Relaxed structures from a DFT study of an adlayer of atomic F on Al/Ni-terminated NiAl(110)

They can include metastable forms and reference structures, such as a clean host or a free molecule. Learned potentials proposed many of the starting structures, and made any amorphous part.

A slab (Al32FNi32), relaxed in rev-vdW-DF2 with the first 32 atoms held:
65
Lattice="9.9787 0 0 -3.3262 9.408 0 0 0 22.5" pbc="T T F"
Ni 0 0 6
Al 2.495 0 6
Ni 4.989 0 6
Al 7.484 0 6
Al -0.832 2.352 6
Ni 1.663 2.352 6
Al 4.158 2.352 6
Ni 6.652 2.352 6
Ni -1.663 4.704 6
Al 0.832 4.704 6
Ni 3.326 4.704 6
Al 5.821 4.704 6
Al -2.495 7.056 6
Ni 0 7.056 6
Al 2.495 7.056 6
Ni 4.989 7.056 6
Al 0.832 1.176 8.037
Ni 3.326 1.176 8.037
Al 5.821 1.176 8.037
Ni 8.316 1.176 8.037
Ni 0 3.528 8.037
Al 2.495 3.528 8.037
Ni 4.989 3.528 8.037
Al 7.484 3.528 8.037
Al -0.832 5.88 8.037
Ni 1.663 5.88 8.037
Al 4.158 5.88 8.037
Ni 6.653 5.88 8.037
Ni -1.663 8.232 8.037
Al 0.832 8.232 8.037
Ni 3.326 8.232 8.037
Al 5.821 8.232 8.037
Al 2.496 0.007 10.041
Ni 4.984 0 10.02
Al -0.825 2.354 10.041
Ni 1.667 2.357 10.021
Ni 6.651 2.358 10.019
Ni -1.662 4.698 10.02
Ni 3.322 4.698 10.021
Al 5.814 4.702 10.042
Al 2.495 7.048 10.042
Ni 0.006 7.056 10.02
Al 7.485 0.001 10.07
Al 4.161 2.35 10.05
Al 0.829 4.706 10.051
Al -2.495 7.055 10.069
Ni 5.002 7.074 10.085
Ni 6.641 9.391 10.084
Ni 3.296 8.205 11.95
Ni -1.632 8.258 11.949
Ni 3.336 1.178 11.971
Ni 8.333 1.216 11.952
Ni -0.001 3.536 11.971
Ni 4.992 3.519 11.971
Ni 6.637 5.841 11.951
Ni 1.654 5.877 11.971
Al 0.849 1.198 12.153
Al 5.834 1.167 12.152
Al 2.495 3.527 12.159
Al 7.484 3.528 12.164
Al -0.844 5.888 12.153
Al 4.142 5.857 12.152
Al 0.832 8.232 12.162
Al 5.822 8.232 12.424
F 5.81 8.238 14.121

A slab (Al32FNi32), relaxed in rev-vdW-DF2 with the first 32 atoms held:
65
Lattice="9.9787 0 0 -3.3262 9.408 0 0 0 22.5" pbc="T T F"
Ni 0 0 6
Al 2.495 0 6
Ni 4.989 0 6
Al 7.484 0 6
Al -0.832 2.352 6
Ni 1.663 2.352 6
Al 4.158 2.352 6
Ni 6.652 2.352 6
Ni -1.663 4.704 6
Al 0.832 4.704 6
Ni 3.326 4.704 6
Al 5.821 4.704 6
Al -2.495 7.056 6
Ni 0 7.056 6
Al 2.495 7.056 6
Ni 4.989 7.056 6
Al 0.832 1.176 8.037
Ni 3.326 1.176 8.037
Al 5.821 1.176 8.037
Ni 8.316 1.176 8.037
Ni 0 3.528 8.037
Al 2.495 3.528 8.037
Ni 4.989 3.528 8.037
Al 7.484 3.528 8.037
Al -0.832 5.88 8.037
Ni 1.663 5.88 8.037
Al 4.158 5.88 8.037
Ni 6.653 5.88 8.037
Ni -1.663 8.232 8.037
Al 0.832 8.232 8.037
Ni 3.326 8.232 8.037
Al 5.821 8.232 8.037
Ni 0.001 -0.001 10.02
Al 7.486 0 10.042
Ni 6.65 2.345 10.034
Ni 1.639 2.369 10.014
Al 4.159 2.352 10.041
Ni -1.663 4.703 10.038
Ni 3.327 4.703 10.02
Ni 5.016 7.037 10.015
Ni 0.005 7.061 10.033
Al 2.496 7.055 10.041
Al -0.831 9.407 10.04
Ni 4.991 -0.001 10.124
Al 9.138 2.352 10.058
Al 0.829 4.713 10.059
Al 5.825 4.694 10.059
Al -2.484 7.056 10.06
Ni 3.236 1.239 11.908
Ni 3.418 8.166 11.909
Ni 8.29 1.16 11.976
Ni -0.014 3.537 11.979
Ni 4.985 3.495 11.977
Ni 1.67 5.911 11.976
Ni 6.67 5.867 11.979
Ni -1.632 8.248 11.977
Al 0.801 1.181 12.157
Al 7.474 3.51 12.172
Al 2.479 3.555 12.157
Al -0.818 5.895 12.172
Al 4.176 5.85 12.157
Al 5.855 8.225 12.157
Al 5.802 1.144 12.28
Al 0.855 8.261 12.278
F 4.987 0.001 13.612

A slab (Al32F4Ni32), relaxed in rev-vdW-DF2 with the first 32 atoms held:
68
Lattice="9.9787 0 0 -3.3262 9.408 0 0 0 22.5" pbc="T T F"
Ni 0 0 6
Al 2.495 0 6
Ni 4.989 0 6
Al 7.484 0 6
Al -0.832 2.352 6
Ni 1.663 2.352 6
Al 4.158 2.352 6
Ni 6.652 2.352 6
Ni -1.663 4.704 6
Al 0.832 4.704 6
Ni 3.326 4.704 6
Al 5.821 4.704 6
Al -2.495 7.056 6
Ni 0 7.056 6
Al 2.495 7.056 6
Ni 4.989 7.056 6
Al 0.832 1.176 8.037
Ni 3.326 1.176 8.037
Al 5.821 1.176 8.037
Ni 8.316 1.176 8.037
Ni 0 3.528 8.037
Al 2.495 3.528 8.037
Ni 4.989 3.528 8.037
Al 7.484 3.528 8.037
Al -0.832 5.88 8.037
Ni 1.663 5.88 8.037
Al 4.158 5.88 8.037
Ni 6.653 5.88 8.037
Ni -1.663 8.232 8.037
Al 0.832 8.232 8.037
Ni 3.326 8.232 8.037
Al 5.821 8.232 8.037
Ni 0 0 9.985
Al 7.475 0.007 10.025
Al 4.167 2.345 10.025
Ni 1.663 2.352 9.985
Al 9.138 2.359 10.025
Al 0.822 4.711 10.025
Ni 3.326 4.704 9.985
Al 5.83 4.697 10.025
Al -2.486 7.05 10.025
Al 2.485 7.063 10.025
Ni 4.989 7.056 9.985
Al -0.823 9.402 10.025
Ni 4.989 0 10.175
Ni 6.652 2.352 10.175
Ni -1.663 4.704 10.175
Ni 0 7.056 10.175
Ni 8.367 1.139 11.898
Ni 3.273 1.213 11.898
Ni 0.052 3.491 11.898
Ni 4.937 3.565 11.898
Ni 1.715 5.843 11.898
Ni 6.6 5.917 11.898
Ni 3.378 8.195 11.898
Ni -1.716 8.269 11.898
Al 0.831 1.176 12.156
Al 2.494 3.528 12.156
Al 4.157 5.88 12.156
Al 5.821 8.232 12.156
Al 5.821 1.176 12.457
Al 7.484 3.528 12.457
Al -0.832 5.88 12.457
Al 0.831 8.232 12.457
F 4.989 0.001 13.715
F 6.652 2.353 13.715
F -1.663 4.705 13.715
F 0 7.057 13.715

A slab (Al32F4Ni32), relaxed in rev-vdW-DF2 with the first 32 atoms held:
68
Lattice="9.9787 0 0 -3.3262 9.408 0 0 0 22.5" pbc="T T F"
Ni 0 0 6
Al 2.495 0 6
Ni 4.989 0 6
Al 7.484 0 6
Al -0.832 2.352 6
Ni 1.663 2.352 6
Al 4.158 2.352 6
Ni 6.652 2.352 6
Ni -1.663 4.704 6
Al 0.832 4.704 6
Ni 3.326 4.704 6
Al 5.821 4.704 6
Al -2.495 7.056 6
Ni 0 7.056 6
Al 2.495 7.056 6
Ni 4.989 7.056 6
Al 0.832 1.176 8.037
Ni 3.326 1.176 8.037
Al 5.821 1.176 8.037
Ni 8.316 1.176 8.037
Ni 0 3.528 8.037
Al 2.495 3.528 8.037
Ni 4.989 3.528 8.037
Al 7.484 3.528 8.037
Al -0.832 5.88 8.037
Ni 1.663 5.88 8.037
Al 4.158 5.88 8.037
Ni 6.653 5.88 8.037
Ni -1.663 8.232 8.037
Al 0.832 8.232 8.037
Ni 3.326 8.232 8.037
Al 5.821 8.232 8.037
Al 2.487 0.005 10.026
Al -0.821 2.344 10.025
Al 4.15 2.357 10.026
Ni 6.655 2.35 9.984
Ni -1.661 4.702 9.984
Al 0.842 4.697 10.024
Al 5.813 4.709 10.026
Al 2.505 7.048 10.025
Ni 0.002 7.054 9.984
Al 7.476 7.061 10.026
Ni 1.665 9.407 9.984
Al 4.168 9.4 10.025
Ni 1.665 2.351 10.176
Ni 3.327 4.702 10.176
Ni 4.991 7.056 10.175
Ni -3.325 9.407 10.175
Ni 3.384 1.135 11.899
Ni 8.268 1.209 11.898
Ni 5.046 3.487 11.899
Ni -0.047 3.561 11.898
Ni 6.709 5.84 11.899
Ni 1.615 5.913 11.898
Ni -1.606 8.191 11.899
Ni 3.278 8.266 11.898
Al 5.826 1.172 12.157
Al 7.489 3.524 12.157
Al -0.828 5.876 12.156
Al 0.836 8.228 12.156
Al 0.836 1.168 12.459
Al 2.499 3.521 12.46
Al 4.162 5.872 12.458
Al 5.825 8.224 12.457
F 1.667 2.346 13.716
F 3.323 4.702 13.717
F 4.988 7.052 13.715
F 6.653 9.4 13.715

A slab (Al32F4Ni32), relaxed in rev-vdW-DF2 with the first 32 atoms held:
68
Lattice="9.9787 0 0 -3.3262 9.408 0 0 0 22.5" pbc="T T F"
Ni 0 0 6
Al 2.495 0 6
Ni 4.989 0 6
Al 7.484 0 6
Al -0.832 2.352 6
Ni 1.663 2.352 6
Al 4.158 2.352 6
Ni 6.652 2.352 6
Ni -1.663 4.704 6
Al 0.832 4.704 6
Ni 3.326 4.704 6
Al 5.821 4.704 6
Al -2.495 7.056 6
Ni 0 7.056 6
Al 2.495 7.056 6
Ni 4.989 7.056 6
Al 0.832 1.176 8.037
Ni 3.326 1.176 8.037
Al 5.821 1.176 8.037
Ni 8.316 1.176 8.037
Ni 0 3.528 8.037
Al 2.495 3.528 8.037
Ni 4.989 3.528 8.037
Al 7.484 3.528 8.037
Al -0.832 5.88 8.037
Ni 1.663 5.88 8.037
Al 4.158 5.88 8.037
Ni 6.653 5.88 8.037
Ni -1.663 8.232 8.037
Al 0.832 8.232 8.037
Ni 3.326 8.232 8.037
Al 5.821 8.232 8.037
Al 7.495 0.012 10.005
Ni 1.659 2.348 9.99
Al 9.14 2.348 10.016
Al 4.155 2.353 10.006
Al 0.817 4.706 10.028
Ni 3.31 4.741 10.046
Al 5.818 4.695 10.029
Ni 4.976 7.04 10.043
Al -2.48 7.055 10.029
Ni -0.005 7.056 10.034
Ni -3.296 9.395 9.989
Al -0.817 9.397 10.04
Ni 5 0.018 10.145
Ni 8.306 4.689 10.146
Al 2.479 7.065 10.059
Ni 6.652 2.35 10.173
Ni 8.378 1.135 11.893
Ni 3.284 1.246 11.89
Ni 0.035 3.459 11.891
Ni 4.897 3.551 11.875
Ni 1.589 5.88 11.949
Ni 6.583 5.929 11.869
Ni 3.432 8.244 11.873
Ni -1.619 8.203 11.966
Al 0.848 1.146 12.16
Al 2.456 3.54 12.151
Al 5.876 8.253 12.154
Al -0.865 5.847 12.307
Al 0.856 8.252 12.294
Al 5.824 1.184 12.439
Al 7.473 3.505 12.426
Al 4.111 5.891 12.447
F 8.24 4.711 13.645
F 1.691 9.383 13.645
F 6.609 2.378 13.691
F 4.192 5.922 14.14

A slab (Al32F4Ni32), relaxed in rev-vdW-DF2 with the first 32 atoms held:
68
Lattice="9.9787 0 0 -3.3262 9.408 0 0 0 22.5" pbc="T T F"
Ni 0 0 6
Al 2.495 0 6
Ni 4.989 0 6
Al 7.484 0 6
Al -0.832 2.352 6
Ni 1.663 2.352 6
Al 4.158 2.352 6
Ni 6.652 2.352 6
Ni -1.663 4.704 6
Al 0.832 4.704 6
Ni 3.326 4.704 6
Al 5.821 4.704 6
Al -2.495 7.056 6
Ni 0 7.056 6
Al 2.495 7.056 6
Ni 4.989 7.056 6
Al 0.832 1.176 8.037
Ni 3.326 1.176 8.037
Al 5.821 1.176 8.037
Ni 8.316 1.176 8.037
Ni 0 3.528 8.037
Al 2.495 3.528 8.037
Ni 4.989 3.528 8.037
Al 7.484 3.528 8.037
Al -0.832 5.88 8.037
Ni 1.663 5.88 8.037
Al 4.158 5.88 8.037
Ni 6.653 5.88 8.037
Ni -1.663 8.232 8.037
Al 0.832 8.232 8.037
Ni 3.326 8.232 8.037
Al 5.821 8.232 8.037
Al 7.474 0.005 10.027
Ni 9.952 0.003 9.99
Al 4.154 2.345 10.039
Ni 6.634 2.336 10.008
Al 9.123 2.346 10.03
Al 5.832 4.702 10.027
Ni 5.022 7.05 9.995
Al -2.48 7.057 10.021
Al 2.515 7.076 9.984
Al -0.844 9.403 10.005
Ni 1.641 2.398 10.08
Ni -1.649 4.726 10.108
Al 0.821 4.72 10.098
Ni 3.328 4.679 10.071
Ni 1.648 9.399 10.146
Ni 0.008 7.057 10.212
Ni 3.215 1.183 11.873
Ni -0.041 3.413 11.935
Ni 5.004 3.517 11.93
Ni 6.69 5.902 11.925
Ni 1.826 5.98 11.863
Ni 3.394 8.186 11.89
Ni -1.735 8.291 11.896
Ni 8.254 1.16 11.957
Al 7.428 3.503 12.142
Al 4.247 5.884 12.148
Al 0.767 1.149 12.152
Al 5.821 8.235 12.173
Al 5.798 1.171 12.293
Al 2.518 3.529 12.351
Al 0.87 8.296 12.443
Al -0.821 6.026 12.475
F -0.776 4.685 13.612
F 4.993 0.109 13.662
F 0.113 7.184 13.704
F 2.3 3.767 14.016

A slab (Al32F6Ni32), relaxed in rev-vdW-DF2 with the first 32 atoms held:
70
Lattice="9.9787 0 0 -3.3262 9.408 0 0 0 22.5" pbc="T T F"
Ni 0 0 6
Al 2.495 0 6
Ni 4.989 0 6
Al 7.484 0 6
Al -0.832 2.352 6
Ni 1.663 2.352 6
Al 4.158 2.352 6
Ni 6.652 2.352 6
Ni -1.663 4.704 6
Al 0.832 4.704 6
Ni 3.326 4.704 6
Al 5.821 4.704 6
Al -2.495 7.056 6
Ni 0 7.056 6
Al 2.495 7.056 6
Ni 4.989 7.056 6
Al 0.832 1.176 8.037
Ni 3.326 1.176 8.037
Al 5.821 1.176 8.037
Ni 8.316 1.176 8.037
Ni 0 3.528 8.037
Al 2.495 3.528 8.037
Ni 4.989 3.528 8.037
Al 7.484 3.528 8.037
Al -0.832 5.88 8.037
Ni 1.663 5.88 8.037
Al 4.158 5.88 8.037
Ni 6.653 5.88 8.037
Ni -1.663 8.232 8.037
Al 0.832 8.232 8.037
Ni 3.326 8.232 8.037
Al 5.821 8.232 8.037
Ni 0.021 0.001 9.967
Al 7.489 0.02 10.002
Al 4.164 2.336 10.011
Al 9.123 2.335 9.988
Ni 1.665 2.366 10.03
Al 0.81 4.689 10.022
Al 5.832 4.701 10.012
Ni 4.978 7.048 10.047
Al -2.477 7.061 9.997
Al -0.82 9.4 10.002
Ni 3.309 4.707 10.109
Al 2.496 7.07 10.056
Ni 6.645 2.355 10.158
Ni -1.661 4.708 10.173
Ni 0.01 7.048 10.206
Ni 1.661 9.402 10.195
Ni -0.045 3.391 11.844
Ni 1.642 5.834 11.849
Ni 3.277 1.183 11.889
Ni 8.357 1.154 11.897
Ni 4.955 3.546 11.871
Ni 6.642 5.934 11.864
Ni -1.692 8.271 11.878
Ni 3.438 8.314 11.875
Al 5.882 8.271 12.136
Al 0.827 1.138 12.172
Al 2.528 3.439 12.271
Al 4.243 5.863 12.268
Al 5.828 1.187 12.484
Al 7.479 3.538 12.471
Al -0.883 5.935 12.457
Al 0.798 8.263 12.457
F 1.931 4.305 13.65
F 6.628 2.389 13.733
F -1.545 4.683 13.696
F 0.133 6.984 13.691
F 1.713 9.346 13.708
F 3.745 6.564 13.754

A slab (Al32F6Ni32), relaxed in rev-vdW-DF2 with the first 32 atoms held:
70
Lattice="9.9787 0 0 -3.3262 9.408 0 0 0 22.5" pbc="T T F"
Ni 0 0 6
Al 2.495 0 6
Ni 4.989 0 6
Al 7.484 0 6
Al -0.832 2.352 6
Ni 1.663 2.352 6
Al 4.158 2.352 6
Ni 6.652 2.352 6
Ni -1.663 4.704 6
Al 0.832 4.704 6
Ni 3.326 4.704 6
Al 5.821 4.704 6
Al -2.495 7.056 6
Ni 0 7.056 6
Al 2.495 7.056 6
Ni 4.989 7.056 6
Al 0.832 1.176 8.037
Ni 3.326 1.176 8.037
Al 5.821 1.176 8.037
Ni 8.316 1.176 8.037
Ni 0 3.528 8.037
Al 2.495 3.528 8.037
Ni 4.989 3.528 8.037
Al 7.484 3.528 8.037
Al -0.832 5.88 8.037
Ni 1.663 5.88 8.037
Al 4.158 5.88 8.037
Ni 6.653 5.88 8.037
Ni -1.663 8.232 8.037
Al 0.832 8.232 8.037
Ni 3.326 8.232 8.037
Al 5.821 8.232 8.037
Ni 0.015 0.021 9.966
Al 7.487 0.02 10.006
Ni 1.648 2.331 9.966
Al 4.155 2.332 10.006
Al 9.128 2.36 10.002
Al 0.805 4.678 9.984
Al -2.468 7.081 9.984
Al -0.812 9.4 10.002
Ni 3.348 4.738 10.103
Al 5.826 4.693 10.067
Ni 4.967 7.022 10.103
Al 2.49 7.067 10.067
Ni 6.646 2.366 10.208
Ni 8.296 4.716 10.181
Ni 0.019 7.044 10.181
Ni 1.669 9.394 10.208
Ni 1.653 5.709 11.847
Ni 6.662 6.051 11.847
Ni 3.251 1.187 11.888
Ni 8.391 1.165 11.888
Ni 4.919 3.426 11.889
Ni 0.002 3.473 11.886
Ni -1.665 8.287 11.886
Ni 3.397 8.334 11.889
Al 2.42 3.449 12.111
Al 5.896 8.311 12.111
Al 0.832 1.176 12.194
Al 7.53 3.478 12.449
Al -0.832 5.88 12.428
Al 0.786 8.282 12.449
Al 5.821 1.176 12.491
Al 4.158 5.88 12.472
F 4.675 4.661 13.635
F 3.64 7.098 13.635
F 6.65 2.372 13.722
F 8.128 4.792 13.664
F 0.188 6.968 13.664
F 1.666 9.388 13.722

A slab (Al32F6Ni32), relaxed in rev-vdW-DF2 with the first 32 atoms held:
70
Lattice="9.9787 0 0 -3.3262 9.408 0 0 0 22.5" pbc="T T F"
Ni 0 0 6
Al 2.495 0 6
Ni 4.989 0 6
Al 7.484 0 6
Al -0.832 2.352 6
Ni 1.663 2.352 6
Al 4.158 2.352 6
Ni 6.652 2.352 6
Ni -1.663 4.704 6
Al 0.832 4.704 6
Ni 3.326 4.704 6
Al 5.821 4.704 6
Al -2.495 7.056 6
Ni 0 7.056 6
Al 2.495 7.056 6
Ni 4.989 7.056 6
Al 0.832 1.176 8.037
Ni 3.326 1.176 8.037
Al 5.821 1.176 8.037
Ni 8.316 1.176 8.037
Ni 0 3.528 8.037
Al 2.495 3.528 8.037
Ni 4.989 3.528 8.037
Al 7.484 3.528 8.037
Al -0.832 5.88 8.037
Ni 1.663 5.88 8.037
Al 4.158 5.88 8.037
Ni 6.653 5.88 8.037
Ni -1.663 8.232 8.037
Al 0.832 8.232 8.037
Ni 3.326 8.232 8.037
Al 5.821 8.232 8.037
Al 7.475 0.006 10.031
Al 4.168 2.345 10.031
Al -0.832 2.352 9.994
Ni 1.677 2.37 10.025
Al 0.823 4.71 10.031
Ni 3.314 4.685 10.025
Al 5.823 4.703 9.995
Al -2.484 7.049 10.031
Al 2.494 7.056 9.994
Ni 5.003 7.074 10.025
Al -0.83 9.407 9.995
Ni 6.64 9.389 10.025
Ni 6.656 2.355 10.161
Ni 8.314 4.7 10.161
Ni 0.003 7.059 10.161
Ni 1.662 9.404 10.161
Ni 3.263 1.181 11.867
Ni 8.381 1.169 11.867
Ni 0.028 3.469 11.867
Ni 4.964 3.585 11.868
Ni 1.728 5.873 11.867
Ni 6.59 5.885 11.868
Ni 3.354 8.172 11.867
Ni -1.689 8.289 11.868
Al 0.833 1.175 12.155
Al 4.159 5.879 12.155
Al 5.822 1.175 12.442
Al -0.83 5.879 12.442
Al 2.496 3.527 12.454
Al 7.485 3.527 12.465
Al 0.833 8.231 12.465
Al 5.822 8.231 12.454
F 4.999 0.011 13.691
F 6.646 2.339 13.691
F -1.654 4.715 13.691
F -0.006 7.043 13.691
F 2.496 3.528 14.145
F 5.822 8.232 14.145

A slab (Al32F8Ni32), relaxed in rev-vdW-DF2 with the first 32 atoms held:
72
Lattice="9.9787 0 0 -3.3262 9.408 0 0 0 22.5" pbc="T T F"
Ni 0 0 6
Al 2.495 0 6
Ni 4.989 0 6
Al 7.484 0 6
Al -0.832 2.352 6
Ni 1.663 2.352 6
Al 4.158 2.352 6
Ni 6.652 2.352 6
Ni -1.663 4.704 6
Al 0.832 4.704 6
Ni 3.326 4.704 6
Al 5.821 4.704 6
Al -2.495 7.056 6
Ni 0 7.056 6
Al 2.495 7.056 6
Ni 4.989 7.056 6
Al 0.832 1.176 8.037
Ni 3.326 1.176 8.037
Al 5.821 1.176 8.037
Ni 8.316 1.176 8.037
Ni 0 3.528 8.037
Al 2.495 3.528 8.037
Ni 4.989 3.528 8.037
Al 7.484 3.528 8.037
Al -0.832 5.88 8.037
Ni 1.663 5.88 8.037
Al 4.158 5.88 8.037
Ni 6.653 5.88 8.037
Ni -1.663 8.232 8.037
Al 0.832 8.232 8.037
Ni 3.326 8.232 8.037
Al 5.821 8.232 8.037
Al 9.128 2.34 10.005
Al 4.177 2.351 9.983
Al 0.812 4.692 10.005
Al 5.841 4.703 9.984
Al 2.475 7.044 10.005
Al -2.475 7.055 9.983
Al -0.812 9.407 9.984
Al 4.139 9.396 10.005
Ni -0.005 0.012 10.087
Ni 1.658 2.365 10.088
Ni 3.321 4.716 10.087
Ni 4.985 7.068 10.088
Ni 6.654 2.35 10.2
Ni -1.661 4.702 10.201
Ni 0.002 7.054 10.201
Ni 1.665 9.406 10.201
Ni 8.247 1.152 11.843
Ni -0.067 3.504 11.842
Ni 1.595 5.856 11.843
Ni 3.259 8.207 11.842
Ni 3.32 1.212 11.852
Ni 4.983 3.564 11.852
Ni 6.647 5.916 11.852
Ni -1.67 8.268 11.852
Al 0.935 1.13 12.23
Al 2.598 3.482 12.23
Al 4.262 5.833 12.23
Al 5.925 8.186 12.23
Al 5.761 1.243 12.503
Al 7.424 3.595 12.503
Al -0.891 5.947 12.503
Al 0.772 8.299 12.503
F 0.452 2.17 13.55
F 2.115 4.522 13.55
F 3.779 6.874 13.55
F 5.442 9.225 13.551
F 6.75 2.327 13.737
F -1.567 4.681 13.737
F 0.097 7.032 13.737
F 1.759 9.384 13.737

A slab (Al32F8Ni32), relaxed in rev-vdW-DF2 with the first 32 atoms held:
72
Lattice="9.9787 0 0 -3.3262 9.408 0 0 0 22.5" pbc="T T F"
Ni 0 0 6
Al 2.495 0 6
Ni 4.989 0 6
Al 7.484 0 6
Al -0.832 2.352 6
Ni 1.663 2.352 6
Al 4.158 2.352 6
Ni 6.652 2.352 6
Ni -1.663 4.704 6
Al 0.832 4.704 6
Ni 3.326 4.704 6
Al 5.821 4.704 6
Al -2.495 7.056 6
Ni 0 7.056 6
Al 2.495 7.056 6
Ni 4.989 7.056 6
Al 0.832 1.176 8.037
Ni 3.326 1.176 8.037
Al 5.821 1.176 8.037
Ni 8.316 1.176 8.037
Ni 0 3.528 8.037
Al 2.495 3.528 8.037
Ni 4.989 3.528 8.037
Al 7.484 3.528 8.037
Al -0.832 5.88 8.037
Ni 1.663 5.88 8.037
Al 4.158 5.88 8.037
Ni 6.653 5.88 8.037
Ni -1.663 8.232 8.037
Al 0.832 8.232 8.037
Ni 3.326 8.232 8.037
Al 5.821 8.232 8.037
Al 4.138 2.335 9.941
Al 0.822 4.68 9.94
Ni 0.016 0.024 9.951
Al 7.492 0.015 10.012
Al 9.133 2.354 9.977
Al -2.483 7.069 10.011
Al -0.825 9.395 9.978
Ni 1.654 2.339 10.114
Al 5.81 4.71 10.077
Al 2.503 7.048 10.075
Ni 4.987 7.053 10.072
Ni 6.651 2.361 10.168
Ni 8.27 4.722 10.184
Ni 0.008 7.056 10.166
Ni 1.696 9.372 10.185
Ni 3.367 4.762 10.375
Ni 3.328 1.164 11.807
Ni 4.86 3.324 11.824
Ni -0.012 3.527 11.806
Ni 1.515 5.692 11.822
Ni 8.4 1.209 11.882
Ni 6.639 6.034 11.896
Ni -1.661 8.32 11.883
Ni 3.473 8.266 11.896
Al 5.912 8.362 12.101
Al 0.827 1.17 12.336
Al 5.899 1.125 12.439
Al 7.54 3.509 12.425
Al -0.905 5.936 12.44
Al 0.795 8.278 12.421
Al 2.398 3.395 12.515
Al 3.978 5.628 12.859
F 6.476 2.547 13.645
F 5.528 5.504 13.647
F 0.252 6.95 13.642
F 1.557 2.195 13.736
F 8.302 4.718 13.683
F 3.37 7.056 13.654
F 1.683 9.397 13.68
F 3.096 4.378 13.916

A slab (Al32F8Ni32), relaxed in rev-vdW-DF2 with the first 32 atoms held:
72
Lattice="9.9787 0 0 -3.3262 9.408 0 0 0 22.5" pbc="T T F"
Ni 0 0 6
Al 2.495 0 6
Ni 4.989 0 6
Al 7.484 0 6
Al -0.832 2.352 6
Ni 1.663 2.352 6
Al 4.158 2.352 6
Ni 6.652 2.352 6
Ni -1.663 4.704 6
Al 0.832 4.704 6
Ni 3.326 4.704 6
Al 5.821 4.704 6
Al -2.495 7.056 6
Ni 0 7.056 6
Al 2.495 7.056 6
Ni 4.989 7.056 6
Al 0.832 1.176 8.037
Ni 3.326 1.176 8.037
Al 5.821 1.176 8.037
Ni 8.316 1.176 8.037
Ni 0 3.528 8.037
Al 2.495 3.528 8.037
Ni 4.989 3.528 8.037
Al 7.484 3.528 8.037
Al -0.832 5.88 8.037
Ni 1.663 5.88 8.037
Al 4.158 5.88 8.037
Ni 6.653 5.88 8.037
Ni -1.663 8.232 8.037
Al 0.832 8.232 8.037
Ni 3.326 8.232 8.037
Al 5.821 8.232 8.037
Al 2.492 0.002 9.989
Al 7.481 0.002 9.989
Al 4.154 2.354 9.989
Al 9.144 2.354 9.989
Al 0.828 4.706 9.989
Al 5.818 4.706 9.989
Al 2.492 7.058 9.989
Al 7.481 7.058 9.989
Ni 4.987 0.002 10.128
Ni 9.976 0.002 10.127
Ni 1.66 2.354 10.127
Ni 6.649 2.354 10.128
Ni 3.323 4.706 10.128
Ni 8.312 4.706 10.128
Ni -0.003 7.058 10.128
Ni 4.986 7.058 10.128
Ni 3.323 1.178 11.828
Ni 8.313 1.178 11.829
Ni -0.003 3.53 11.829
Ni 4.986 3.529 11.828
Ni 1.66 5.882 11.829
Ni 6.65 5.882 11.828
Ni -1.666 8.235 11.828
Ni 3.324 8.234 11.829
Al 0.827 1.18 12.458
Al 5.82 1.177 12.458
Al 2.49 3.532 12.459
Al 7.483 3.528 12.458
Al -0.832 5.881 12.458
Al 4.153 5.883 12.458
Al 0.83 8.234 12.458
Al 5.816 8.236 12.458
F 0.002 -0.001 13.72
F 4.98 0.008 13.72
F 1.666 2.351 13.72
F 6.641 2.36 13.72
F 3.329 4.703 13.72
F 8.304 4.713 13.719
F -0.009 7.064 13.719
F 4.991 7.055 13.72

A slab (Al32F10Ni32), relaxed in rev-vdW-DF2 with the first 32 atoms held:
74
Lattice="9.9787 0 0 -3.3262 9.408 0 0 0 22.5" pbc="T T F"
Ni 0 0 6
Al 2.495 0 6
Ni 4.989 0 6
Al 7.484 0 6
Al -0.832 2.352 6
Ni 1.663 2.352 6
Al 4.158 2.352 6
Ni 6.652 2.352 6
Ni -1.663 4.704 6
Al 0.832 4.704 6
Ni 3.326 4.704 6
Al 5.821 4.704 6
Al -2.495 7.056 6
Ni 0 7.056 6
Al 2.495 7.056 6
Ni 4.989 7.056 6
Al 0.832 1.176 8.037
Ni 3.326 1.176 8.037
Al 5.821 1.176 8.037
Ni 8.316 1.176 8.037
Ni 0 3.528 8.037
Al 2.495 3.528 8.037
Ni 4.989 3.528 8.037
Al 7.484 3.528 8.037
Al -0.832 5.88 8.037
Ni 1.663 5.88 8.037
Al 4.158 5.88 8.037
Ni 6.653 5.88 8.037
Ni -1.663 8.232 8.037
Al 0.832 8.232 8.037
Ni 3.326 8.232 8.037
Al 5.821 8.232 8.037
Al 2.495 0 9.948
Al 4.149 2.296 9.937
Al -0.822 2.408 9.936
Al 0.832 4.704 9.948
Al 2.486 7 9.936
Al -2.486 7.112 9.936
Al 7.484 0 10.138
Ni 1.663 2.352 10.144
Ni 6.653 2.352 10.103
Al 5.821 4.704 10.138
Ni 0 7.056 10.143
Ni 4.989 7.057 10.102
Ni 9.938 0.063 10.221
Ni 3.366 4.641 10.221
Ni 8.275 4.767 10.221
Ni 1.703 9.346 10.221
Ni 3.283 1.099 11.818
Ni 0.043 3.606 11.818
Ni 1.62 5.803 11.818
Ni -1.62 8.309 11.818
Ni 8.44 1.534 11.865
Ni 4.866 3.172 11.865
Ni 6.776 6.237 11.864
Ni 3.202 7.873 11.864
Al 5.773 0.946 12.44
Al 7.533 3.759 12.441
Al 4.109 5.649 12.441
Al 5.87 8.463 12.441
Al 0.852 1.265 12.487
Al 2.473 3.441 12.486
Al -0.81 5.968 12.486
Al 0.812 8.143 12.486
F 7.152 1.213 13.475
F 6.153 3.492 13.476
F 5.49 5.918 13.476
F 4.489 8.199 13.475
F 0.14 0.088 13.731
F 3.188 4.615 13.731
F -1.524 4.793 13.731
F 1.524 9.321 13.73
F 1.665 2.351 13.786
F -0.002 7.058 13.785
